Relaxed structures from a DFT study of a C dangling bond (backed by three Si, a C adatom on the hollow site) near the interface of SiO2 on the polar faces of 4H-SiC (model 4)

They can include metastable forms and reference structures, such as a clean host or a free molecule. Learned potentials proposed many of the starting structures, and made any amorphous part.

A reaction's end (C92H9O62Si118, net moment 1 μB), relaxed in r2SCAN:
281
Lattice="11.0972 0 0 -0.4268 11.089 0 -0.2095 -0.4619 25.8273" pbc="T T T"
C 8.883 4.116 0.643
C 10.21 9.21 0.553
C 1.643 0.388 0.708
C 9.737 1.118 0.716
C 6.711 1.912 0.685
C 0.761 3.325 0.706
C 7.175 9.96 0.684
C 4.179 10.661 0.739
C 3.768 2.569 0.827
C 5.92 4.711 0.808
C 2.945 5.529 0.774
C -0.045 6.274 0.759
C 8.045 7.027 0.788
C 5.07 7.732 0.823
C 2.182 8.556 0.762
Si 6.314 0.147 1.254
Si 0.35 1.603 1.341
Si 8.45 2.367 1.295
Si 10.593 4.564 1.338
Si 1.679 6.783 1.301
Si 9.769 7.516 1.307
Si 0.803 9.742 1.307
Si 8.919 10.454 1.257
Si 3.347 0.836 1.373
Si 2.478 3.812 1.352
Si 7.627 5.299 1.37
Si 4.644 6.002 1.359
Si 6.77 8.234 1.38
Si 5.444 3.051 1.514
Si 3.841 8.966 1.511
C 6.351 0.124 3.195
C 0.365 1.594 3.232
C 8.472 2.345 3.21
C 10.604 4.553 3.234
C 1.664 6.786 3.217
C 9.766 7.52 3.216
C 0.797 9.721 3.213
C 8.914 10.457 3.182
C 3.356 0.842 3.264
C 5.478 3.055 3.348
C 2.491 3.808 3.252
C 7.626 5.29 3.261
C 4.657 6.013 3.262
C 6.777 8.252 3.265
C 3.811 8.981 3.346
Si 9.752 1.1 3.838
Si -0.051 6.287 3.845
Si 10.186 9.234 3.848
Si 7.204 9.982 3.846
Si 1.644 0.358 3.864
Si 6.782 1.828 3.883
Si 3.76 2.569 3.908
Si 0.785 3.32 3.867
Si 8.905 4.057 3.871
Si 5.927 4.794 3.909
Si 2.934 5.538 3.862
Si 8.064 7.02 3.871
Si 5.087 7.738 3.913
Si 2.077 8.494 3.881
Si 4.23 10.722 3.893
C 9.754 1.099 5.74
C -0.055 6.279 5.74
C 10.186 9.238 5.742
C 7.203 9.98 5.747
C 1.648 0.36 5.754
C 6.783 1.833 5.773
C 3.777 2.573 5.783
C 0.789 3.316 5.753
C 8.908 4.051 5.76
C 5.928 4.795 5.784
C 2.933 5.538 5.751
C 8.058 7.016 5.761
C 5.077 7.75 5.786
C 2.074 8.498 5.764
C 4.225 10.719 5.775
Si 8.058 0.605 6.402
Si 5.073 1.347 6.412
Si 2.068 2.089 6.394
Si 10.184 2.819 6.394
Si 7.208 3.559 6.407
Si 4.213 4.303 6.39
Si 1.222 5.043 6.374
Si 9.337 5.779 6.384
Si 6.351 6.519 6.408
Si 3.36 7.262 6.391
Si 0.366 8.004 6.385
Si 8.48 8.746 6.383
Si 5.503 9.483 6.404
Si 2.51 10.224 6.391
Si 10.609 10.962 6.382
C -0.057 -0.12 8.279
C 8.057 0.607 8.302
C 5.076 1.343 8.307
C 2.074 2.096 8.282
C 10.186 2.817 8.3
C 7.21 3.559 8.306
C 4.218 4.298 8.271
C 1.225 5.041 8.261
C 9.332 5.777 8.277
C 6.34 6.519 8.294
C 3.36 7.26 8.28
C 0.366 8.005 8.281
C 8.477 8.745 8.28
C 5.502 9.483 8.306
C 2.513 10.225 8.285
Si 1.657 0.374 8.898
Si 9.756 1.093 8.939
Si 6.782 1.838 8.942
Si 3.789 2.577 8.899
Si 0.795 3.329 8.915
Si 8.918 4.056 8.933
Si 5.919 4.788 8.912
Si 2.936 5.524 8.883
Si -0.054 6.267 8.887
Si 8.047 7.012 8.894
Si 5.063 7.758 8.92
Si 2.084 8.496 8.898
Si 10.183 9.248 8.898
Si 7.21 9.976 8.937
Si 4.217 10.707 8.94
C 1.664 0.385 10.772
C 9.751 1.089 10.848
C 6.783 1.841 10.841
C 3.794 2.571 10.771
C 0.795 3.335 10.812
C 8.923 4.06 10.838
C 5.913 4.782 10.795
C 2.941 5.51 10.751
C -0.049 6.266 10.761
C 8.041 7.011 10.765
C 5.06 7.76 10.815
C 2.084 8.492 10.778
C 10.189 9.253 10.78
C 7.212 9.978 10.842
C 4.216 10.701 10.848
Si 9.767 7.51 11.336
Si 3.371 0.876 11.439
Si 0.37 1.603 11.417
Si 5.473 3.056 11.448
Si 2.527 3.783 11.417
Si 7.615 5.284 11.418
Si 4.629 6.023 11.399
Si 1.669 6.746 11.359
Si 6.778 8.25 11.433
Si 0.812 9.748 11.376
Si 6.356 0.118 11.486
Si 8.487 2.342 11.493
Si 10.628 4.575 11.489
Si 3.766 8.973 11.485
Si 8.916 10.445 11.519
C 1.71 6.685 13.203
C 9.754 7.504 13.157
C 0.854 9.799 13.228
C 0.356 1.609 13.274
C 2.641 3.664 13.32
C 7.576 5.271 13.301
C 4.612 6.026 13.271
C 6.784 8.244 13.323
C 6.355 0.121 13.387
C 3.409 1.027 13.358
C 8.469 2.357 13.419
C 5.32 3.011 13.366
C 10.655 4.594 13.491
C 3.749 8.973 13.463
C 8.922 10.417 13.549
C 3.784 2.573 13.79
Si 8.099 7.012 13.826
Si 1.676 0.425 13.882
Si 5.824 4.772 13.902
Si 2.947 5.453 13.882
Si 0.005 6.445 13.922
Si 5.098 7.704 13.938
Si 1.927 8.419 13.937
Si 9.785 1.11 14.011
Si 6.737 1.861 14.017
Si 0.867 3.283 13.965
Si 8.87 4.11 14.027
Si 10.34 9.11 13.955
Si 4.197 10.755 13.983
Si 7.141 9.937 14.07
H 3.767 2.589 14.883
C 0.386 7.978 15.092
O 8.414 6.986 15.438
O 1.51 0.475 15.527
O 5.666 4.894 15.532
O 2.835 5.425 15.512
O 10.059 1.216 15.644
O 6.924 1.933 15.647
O 0.878 3.038 15.612
O 5.376 7.498 15.553
O 4.258 10.675 15.627
O 8.624 4.357 15.653
O 6.771 9.86 15.698
Si 0.471 1.555 16.186
Si 8.464 5.755 16.496
Si 5.618 6.202 16.515
Si 5.459 10.212 16.626
Si 2.9 5.513 17.122
H 1.832 9.068 17.062
H 2.163 9.729 17.124
Si 6.712 1.862 17.246
O 7.051 6.014 17.308
O 9.795 5.779 17.395
O 1.457 6.149 17.516
O 4.315 6.267 17.481
O 6.258 0.363 17.582
O 5.494 2.864 17.578
O 0.574 1.477 17.772
O 4.89 9.192 17.773
O 3.174 4.127 17.915
O 7.999 2.056 18.226
Si -0.01 6.265 18.216
O -0.336 7.815 18.566
Si 4.453 3.448 18.662
Si 0.233 0.905 19.24
O 10.477 10.418 19.166
Si 4.572 9.641 19.314
O 3.919 -0.243 19.42
O 3.741 2.308 19.511
O 0.059 5.289 19.533
Si -0.025 8.988 19.631
O 5.389 4.328 19.676
O 10.117 1.824 19.812
Si 8.495 1.995 19.786
O 1.57 9.061 19.818
O 5.934 10.049 20.026
O 1.58 0.963 20.137
Si 3.199 0.977 20.192
O 2.255 6.508 20.235
O 4.021 8.401 20.206
O 7.915 3.398 20.402
Si 2.523 8.057 20.649
O 7.974 0.774 20.735
Si 1.089 5.487 20.747
Si 6.428 3.899 20.859
O 8.226 9.267 20.935
O 10.558 8.498 21.09
Si 7.062 10.364 21.093
O 1.813 4.179 21.384
O 5.797 2.599 21.582
O 8.567 6.745 21.724
O 3.657 1.059 21.757
Si 9.138 8.259 21.796
O 6.523 5.144 21.884
O 0.397 6.194 22.031
O 2.15 8.224 22.234
Si 4.569 2.154 22.513
O 6.558 10.093 22.616
Si 7.481 6.107 22.751
O 3.774 3.5 22.94
Si 2.439 4.374 22.887
Si 1.39 7.027 23.04
O 2.613 5.951 23.304
O 6.633 7.385 23.375
O 9.179 8.562 23.404
Si 6.25 8.955 23.734
O 5.203 1.54 23.882
O 8.231 5.175 23.89
O 4.642 9.037 23.948
O 7.65 2.547 24.045
O 2.967 -0.345 24.143
O 0.992 1.43 24.107
O 10.116 3.25 24.09
O 1.462 3.927 24.07
O -0.023 10.057 24.073
O 0.325 7.464 24.182
Si 10.368 8.678 24.513
Si 8.648 3.73 24.576
Si 1.47 0.002 24.678
Si 0.47 2.845 24.686
Si 6.269 2.273 24.858
Si 3.465 9.625 24.873
O 7.043 9.465 25.057
O 5.739 3.834 25.216
O 2.454 8.326 25.199
H 9.533 0.665 25.444
H 2.772 5.076 25.51
H -0.258 5.796 25.492
H 7.797 6.566 25.525
H 3.624 2.119 25.56
H 4.803 7.277 25.558

A reaction's end (C92H9O62Si118, net moment 1 μB), relaxed in r2SCAN:
281
Lattice="11.0972 0 0 -0.4268 11.089 0 -0.2095 -0.4619 25.8273" pbc="T T T"
C 8.886 4.118 0.643
C 10.217 9.211 0.552
C 1.647 0.391 0.709
C 9.741 1.121 0.716
C 6.715 1.915 0.687
C 0.763 3.327 0.71
C 7.177 9.962 0.678
C 4.182 10.663 0.74
C 3.77 2.573 0.828
C 5.923 4.713 0.809
C 2.948 5.532 0.776
C -0.041 6.277 0.759
C 8.049 7.029 0.787
C 5.072 7.734 0.823
C 2.184 8.558 0.765
Si 6.317 0.149 1.254
Si 0.354 1.606 1.344
Si 8.453 2.37 1.296
Si 10.596 4.567 1.34
Si 1.682 6.786 1.304
Si 9.773 7.518 1.307
Si 0.807 9.745 1.31
Si 8.922 10.456 1.253
Si 3.351 0.84 1.375
Si 2.481 3.815 1.354
Si 7.63 5.302 1.371
Si 4.646 6.004 1.36
Si 6.773 8.236 1.378
Si 5.447 3.054 1.515
Si 3.844 8.969 1.513
C 6.353 0.127 3.195
C 0.368 1.597 3.234
C 8.475 2.348 3.21
C 10.607 4.557 3.236
C 1.666 6.79 3.219
C 9.77 7.523 3.216
C 0.799 9.725 3.215
C 8.917 10.46 3.179
C 3.358 0.846 3.265
C 5.48 3.058 3.348
C 2.493 3.812 3.255
C 7.628 5.293 3.261
C 4.659 6.016 3.263
C 6.78 8.255 3.263
C 3.813 8.985 3.347
Si 9.755 1.103 3.839
Si -0.048 6.29 3.848
Si 10.189 9.238 3.849
Si 7.207 9.985 3.844
Si 1.646 0.361 3.867
Si 6.784 1.832 3.882
Si 3.762 2.573 3.911
Si 0.787 3.324 3.87
Si 8.908 4.061 3.872
Si 5.928 4.796 3.908
Si 2.936 5.542 3.865
Si 8.067 7.024 3.87
Si 5.089 7.742 3.912
Si 2.08 8.498 3.883
Si 4.232 10.726 3.894
C 9.757 1.102 5.741
C -0.051 6.283 5.743
C 10.189 9.242 5.744
C 7.207 9.984 5.744
C 1.65 0.364 5.757
C 6.785 1.837 5.771
C 3.777 2.579 5.786
C 0.791 3.319 5.758
C 8.911 4.056 5.76
C 5.928 4.797 5.782
C 2.933 5.543 5.753
C 8.062 7.019 5.759
C 5.077 7.753 5.784
C 2.076 8.502 5.766
C 4.226 10.725 5.776
Si 8.061 0.61 6.401
Si 5.075 1.355 6.409
Si 2.069 2.091 6.402
Si 10.186 2.823 6.396
Si 7.21 3.564 6.406
Si 4.211 4.31 6.395
Si 1.225 5.046 6.379
Si 9.341 5.783 6.384
Si 6.353 6.521 6.401
Si 3.36 7.266 6.395
Si 0.369 8.008 6.389
Si 8.484 8.75 6.382
Si 5.506 9.488 6.4
Si 2.511 10.228 6.396
Si 10.612 10.966 6.386
C -0.055 -0.116 8.283
C 8.059 0.613 8.3
C 5.078 1.355 8.3
C 2.073 2.095 8.294
C 10.187 2.821 8.302
C 7.211 3.567 8.303
C 4.211 4.307 8.279
C 1.226 5.043 8.267
C 9.339 5.781 8.278
C 6.342 6.519 8.278
C 3.358 7.265 8.284
C 0.37 8.009 8.286
C 8.483 8.749 8.279
C 5.505 9.489 8.297
C 2.514 10.228 8.29
Si 1.657 0.37 8.915
Si 9.758 1.097 8.942
Si 6.784 1.847 8.938
Si 3.788 2.584 8.902
Si 0.794 3.331 8.924
Si 8.921 4.061 8.932
Si 5.917 4.794 8.908
Si 2.929 5.535 8.899
Si -0.047 6.27 8.894
Si 8.045 7.014 8.881
Si 5.07 7.759 8.904
Si 2.083 8.5 8.911
Si 10.189 9.254 8.905
Si 7.213 9.981 8.93
Si 4.223 10.72 8.926
C 8.033 7.009 10.743
C 1.661 0.374 10.8
C 6.786 1.853 10.835
C 3.789 2.578 10.773
C 0.792 3.337 10.823
C 8.925 4.066 10.837
C 5.905 4.787 10.79
C 2.924 5.525 10.779
C -0.041 6.271 10.771
C 5.071 7.758 10.786
C 2.093 8.499 10.797
C 10.196 9.257 10.79
C 7.215 9.983 10.831
C 4.227 10.723 10.821
C 9.752 1.093 10.851
Si 9.753 7.506 11.309
Si 3.371 0.88 11.438
Si 0.371 1.603 11.431
Si 5.47 3.062 11.444
Si 2.521 3.789 11.428
Si 7.609 5.285 11.407
Si 4.623 6.032 11.396
Si 1.661 6.769 11.415
Si 6.782 8.252 11.414
Si 3.805 8.991 11.437
Si 0.818 9.734 11.428
Si 6.364 0.129 11.47
Si 8.49 2.348 11.492
Si 10.626 4.584 11.499
Si 8.916 10.447 11.517
C 9.72 7.495 13.104
C 0.36 1.604 13.29
C 2.631 3.671 13.327
C 7.562 5.266 13.287
C 4.597 6.037 13.267
C 1.688 6.75 13.303
C 6.793 8.246 13.304
C 3.842 9.011 13.338
C 0.866 9.748 13.321
C 6.374 0.14 13.37
C 3.409 1.026 13.356
C 8.475 2.361 13.418
C 5.314 3.017 13.364
C 10.649 4.614 13.503
C 8.921 10.415 13.539
C 3.781 2.576 13.791
Si 8.082 7.003 13.803
Si 1.678 0.413 13.913
Si 5.81 4.779 13.894
Si 2.93 5.464 13.905
Si 5.113 7.717 13.903
Si 2.14 8.486 13.945
Si 4.224 10.767 13.941
Si 9.785 1.106 14.014
Si 6.741 1.871 14.009
Si 0.858 3.289 13.978
Si 8.861 4.115 14.024
Si -0.057 6.488 13.956
Si 10.286 9.071 13.956
Si 7.141 9.94 14.056
H 3.767 2.589 14.884
C -0.237 7.86 15.306
O 8.336 6.961 15.427
H 2.219 8.475 15.424
O 5.644 4.911 15.522
O 2.818 5.382 15.531
O 5.34 7.517 15.531
O 1.518 0.483 15.558
O 10.056 1.202 15.649
O 6.915 1.929 15.64
O 0.861 3.042 15.625
O 8.592 4.348 15.649
O 4.248 10.647 15.582
O 6.763 9.863 15.684
Si 0.462 1.558 16.198
H -0.014 7.992 16.354
Si 8.411 5.74 16.497
Si 5.579 6.222 16.501
Si 5.435 10.202 16.599
Si 2.868 5.502 17.135
Si 6.694 1.851 17.236
O 7.002 6.019 17.311
O 9.732 5.746 17.42
O 1.4 6.109 17.514
O 4.274 6.283 17.47
O 6.213 0.357 17.562
O 5.491 2.872 17.573
O 4.853 9.184 17.743
O 0.552 1.481 17.786
O 3.161 4.129 17.945
O 7.987 2.026 18.215
Si -0.06 6.198 18.243
O -0.392 7.744 18.621
Si 4.447 3.437 18.665
O 10.49 10.38 19.139
Si 0.227 0.874 19.242
Si 4.573 9.602 19.299
O 3.931 -0.28 19.471
O 3.745 2.272 19.49
O 0.04 5.21 19.544
Si -0.029 8.952 19.632
O 5.377 4.315 19.684
O 1.576 8.995 19.736
O 10.095 1.767 19.826
Si 8.476 1.968 19.777
O 5.961 9.96 19.987
O 1.579 0.927 20.135
Si 3.2 0.957 20.2
O 2.242 6.453 20.211
O 4.022 8.342 20.165
O 7.91 3.379 20.386
Si 2.522 8.007 20.602
O 7.917 0.759 20.718
Si 1.08 5.438 20.747
Si 6.43 3.891 20.857
O 8.261 9.286 20.939
O -0.51 8.516 21.12
Si 7.053 10.336 21.075
O 1.808 4.144 21.401
O 5.797 2.599 21.591
O 8.579 6.759 21.727
O 3.644 1.074 21.767
Si 9.155 8.271 21.808
O 6.544 5.143 21.871
O 0.39 6.172 22.016
O 2.144 8.204 22.182
Si 4.569 2.157 22.522
O 6.538 10.066 22.593
Si 7.492 6.107 22.746
Si 2.442 4.369 22.898
O 3.783 3.506 22.957
Si 1.384 7.022 23.011
O 2.61 5.952 23.288
O 6.635 7.376 23.376
O 9.178 8.57 23.416
Si 6.243 8.944 23.731
O 5.206 1.538 23.887
O 8.241 5.174 23.885
O 4.636 9.026 23.949
O 7.655 2.548 24.046
O 2.971 -0.345 24.142
O 1.002 1.435 24.108
O 10.121 3.249 24.091
O 1.468 3.934 24.086
O -0.018 10.063 24.074
O 0.33 7.469 24.159
Si 10.377 8.682 24.514
Si 8.654 3.73 24.576
Si 1.475 0.006 24.68
Si 0.474 2.847 24.692
Si 6.274 2.274 24.86
Si 3.466 9.624 24.876
O 7.035 9.47 25.049
O 5.744 3.836 25.217
O 2.451 8.33 25.201
H 9.539 0.671 25.443
H 2.774 5.079 25.513
H -0.253 5.799 25.491
H 7.801 6.567 25.524
H 3.626 2.123 25.561
H 4.803 7.278 25.558

A reaction's end (C92H9O62Si118, net moment 1 μB), relaxed in HSE06:
281
Lattice="11.0972 0 0 -0.4268 11.089 0 -0.2095 -0.4619 25.8273" pbc="T T T"
C 10.213 9.209 0.566
C 1.643 0.39 0.731
C 9.736 1.121 0.733
C 6.707 1.916 0.7
C 0.76 3.328 0.724
C 8.882 4.121 0.66
C 7.174 9.959 0.681
C 3.768 2.571 0.847
C 5.92 4.711 0.82
C 2.944 5.531 0.793
C -0.042 6.279 0.778
C 8.045 7.028 0.808
C 5.069 7.734 0.843
C 2.184 8.561 0.775
C 4.178 10.662 0.762
Si 6.316 0.148 1.268
Si 8.448 2.371 1.308
Si 1.681 6.788 1.322
Si 9.769 7.518 1.325
Si 0.803 9.742 1.325
Si 8.918 10.454 1.266
Si 3.347 0.838 1.393
Si 0.349 1.606 1.359
Si 2.477 3.814 1.37
Si 10.592 4.568 1.354
Si 7.625 5.302 1.39
Si 4.644 6.002 1.376
Si 6.77 8.237 1.395
Si 5.444 3.054 1.532
Si 3.841 8.968 1.533
C 6.352 0.125 3.204
C 0.365 1.596 3.245
C 8.472 2.347 3.22
C 10.604 4.555 3.246
C 1.665 6.788 3.233
C 9.766 7.522 3.23
C 0.796 9.722 3.226
C 8.913 10.457 3.189
C 3.356 0.843 3.279
C 2.491 3.81 3.267
C 7.626 5.291 3.276
C 4.658 6.014 3.276
C 6.778 8.254 3.277
C 5.479 3.057 3.364
C 3.811 8.983 3.364
Si 9.751 1.101 3.846
Si 1.643 0.359 3.874
Si 6.783 1.829 3.893
Si 3.76 2.57 3.919
Si 0.784 3.322 3.877
Si 8.905 4.058 3.881
Si 5.927 4.795 3.92
Si 2.934 5.539 3.872
Si -0.051 6.289 3.855
Si 8.064 7.022 3.881
Si 5.088 7.739 3.923
Si 2.077 8.496 3.893
Si 10.185 9.237 3.857
Si 7.205 9.983 3.855
Si 4.232 10.724 3.903
C 9.754 1.099 5.745
C -0.055 6.28 5.747
C 10.185 9.24 5.749
C 1.648 0.361 5.761
C 6.783 1.833 5.779
C 3.778 2.573 5.791
C 0.788 3.317 5.76
C 8.909 4.052 5.767
C 5.929 4.796 5.792
C 2.933 5.539 5.758
C 8.058 7.017 5.768
C 5.078 7.75 5.794
C 2.074 8.499 5.772
C 7.204 9.982 5.753
C 4.227 10.721 5.782
Si 8.059 0.606 6.407
Si 5.074 1.348 6.416
Si 2.068 2.09 6.398
Si 10.184 2.819 6.399
Si 7.208 3.559 6.412
Si 4.213 4.304 6.394
Si 1.223 5.043 6.377
Si 9.337 5.779 6.387
Si 6.352 6.52 6.413
Si 3.36 7.263 6.395
Si 0.366 8.006 6.389
Si 8.48 8.747 6.387
Si 5.504 9.484 6.409
Si 2.511 10.226 6.395
Si 10.609 10.964 6.386
C -0.056 -0.119 8.278
C 8.057 0.607 8.303
C 5.077 1.343 8.308
C 2.075 2.098 8.282
C 10.187 2.817 8.301
C 7.211 3.559 8.307
C 4.219 4.298 8.271
C 1.225 5.041 8.261
C 9.332 5.777 8.277
C 6.34 6.519 8.295
C 3.361 7.261 8.28
C 0.366 8.006 8.281
C 8.477 8.745 8.28
C 5.503 9.484 8.307
C 2.514 10.226 8.285
Si 1.658 0.375 8.894
Si 9.756 1.093 8.938
Si 6.782 1.838 8.941
Si 3.79 2.578 8.895
Si 0.796 3.329 8.913
Si 8.919 4.055 8.931
Si 5.919 4.788 8.909
Si 2.937 5.524 8.878
Si -0.054 6.267 8.882
Si 8.047 7.012 8.89
Si 5.063 7.759 8.918
Si 2.084 8.497 8.893
Si 10.183 9.249 8.894
Si 7.211 9.976 8.936
Si 4.218 10.707 8.938
C 2.942 5.508 10.744
C 1.666 0.386 10.765
C 9.75 1.088 10.843
C 6.784 1.84 10.837
C 3.795 2.571 10.763
C 0.796 3.336 10.807
C 8.925 4.06 10.833
C 5.913 4.781 10.79
C -0.048 6.265 10.753
C 8.041 7.01 10.758
C 5.06 7.76 10.81
C 2.085 8.492 10.771
C 10.189 9.255 10.772
C 7.213 9.978 10.837
C 4.217 10.701 10.844
Si 1.67 6.745 11.346
Si 9.767 7.51 11.32
Si 3.372 0.876 11.431
Si 0.371 1.602 11.406
Si 5.473 3.055 11.44
Si 2.528 3.782 11.409
Si 7.616 5.284 11.408
Si 4.629 6.022 11.389
Si 6.779 8.25 11.424
Si 0.813 9.748 11.362
Si 6.356 0.117 11.478
Si 8.488 2.342 11.487
Si 10.63 4.576 11.483
Si 3.766 8.972 11.478
Si 8.917 10.444 11.515
C 9.754 7.504 13.137
C 1.713 6.681 13.187
C 0.856 9.802 13.21
C 3.413 1.034 13.347
C 0.356 1.609 13.26
C 2.648 3.655 13.309
C 7.577 5.27 13.288
C 4.611 6.025 13.257
C 6.785 8.243 13.311
C 6.356 0.121 13.377
C 8.47 2.357 13.409
C 5.313 3.007 13.356
C 3.745 8.972 13.449
C 10.659 4.597 13.477
C 8.923 10.412 13.536
C 3.786 2.571 13.77
Si 8.101 7.011 13.808
Si 1.678 0.428 13.864
Si 0.869 3.28 13.949
Si 5.824 4.771 13.883
Si 2.948 5.448 13.867
Si 0.006 6.447 13.898
Si 5.098 7.703 13.92
Si 1.925 8.418 13.912
Si 10.343 9.108 13.931
Si 9.787 1.107 13.993
Si 6.737 1.862 14.005
Si 8.874 4.113 14.011
Si 4.197 10.754 13.967
Si 7.14 9.935 14.057
H 3.768 2.587 14.862
C 0.387 7.979 15.061
O 8.429 6.987 15.416
O 1.51 0.475 15.507
O 5.671 4.898 15.51
O 2.832 5.421 15.496
O 5.377 7.498 15.532
O 10.061 1.207 15.623
O 6.926 1.932 15.634
O 0.873 3.03 15.593
O 8.635 4.366 15.634
O 4.257 10.666 15.608
O 6.765 9.857 15.682
Si 0.468 1.549 16.164
Si 8.472 5.76 16.476
Si 5.623 6.202 16.49
Si 5.454 10.208 16.61
H 1.813 9.061 17.02
Si 2.906 5.507 17.103
H 2.145 9.724 17.073
Si 6.715 1.854 17.231
O 7.056 6.021 17.278
O 9.798 5.782 17.381
O 1.462 6.132 17.507
O 4.319 6.265 17.452
O 6.253 0.359 17.561
O 5.506 2.861 17.568
O 0.562 1.468 17.751
O 4.879 9.202 17.765
O 3.193 4.126 17.898
O 7.995 2.036 18.22
Si -0.005 6.257 18.205
Si 4.466 3.445 18.648
O -0.327 7.804 18.559
O 10.492 10.408 19.149
Si 0.236 0.896 19.221
Si 4.572 9.637 19.312
O 3.928 -0.245 19.446
O 3.751 2.305 19.491
O 0.061 5.285 19.523
Si -0.022 8.979 19.621
O 5.402 4.321 19.663
O 10.11 1.796 19.8
Si 8.491 1.977 19.779
O 1.571 9.046 19.81
O 5.94 10.022 20.022
O 1.586 0.969 20.113
Si 3.203 0.987 20.189
O 2.253 6.497 20.238
O 4.016 8.391 20.192
O 7.917 3.382 20.389
Si 2.523 8.046 20.641
O 7.958 0.766 20.733
Si 1.08 5.485 20.744
Si 6.438 3.901 20.848
O 8.228 9.275 20.953
O 10.551 8.502 21.079
Si 7.053 10.356 21.098
O 1.788 4.178 21.394
O 5.8 2.616 21.587
O 8.571 6.757 21.742
O 3.65 1.094 21.755
Si 9.142 8.268 21.805
O 6.543 5.152 21.864
O 0.384 6.2 22.019
O 2.15 8.214 22.224
Si 4.57 2.182 22.512
O 6.539 10.081 22.617
Si 7.48 6.111 22.754
O 3.777 3.53 22.925
Si 2.425 4.374 22.889
Si 1.378 7.027 23.027
O 2.587 5.947 23.307
O 6.628 7.384 23.379
O 9.192 8.573 23.41
Si 6.24 8.95 23.744
O 5.197 1.576 23.887
O 8.216 5.175 23.899
O 4.636 9.036 23.975
O 0.967 1.421 24.134
O 7.652 2.552 24.072
O 10.116 3.269 24.113
O 1.476 3.902 24.08
O -0.013 10.054 24.095
O 2.967 -0.342 24.171
O 0.328 7.464 24.179
Si 10.375 8.677 24.523
Si 8.645 3.739 24.593
Si 1.468 0.002 24.703
Si 0.465 2.844 24.704
Si 6.265 2.286 24.876
Si 3.461 9.625 24.9
O 7.03 9.452 25.069
O 5.743 3.84 25.247
O 2.448 8.334 25.233
H 9.536 0.671 25.462
H 2.766 5.077 25.53
H -0.253 5.806 25.512
H 7.798 6.559 25.545
H 3.628 2.117 25.582
H 4.799 7.283 25.579
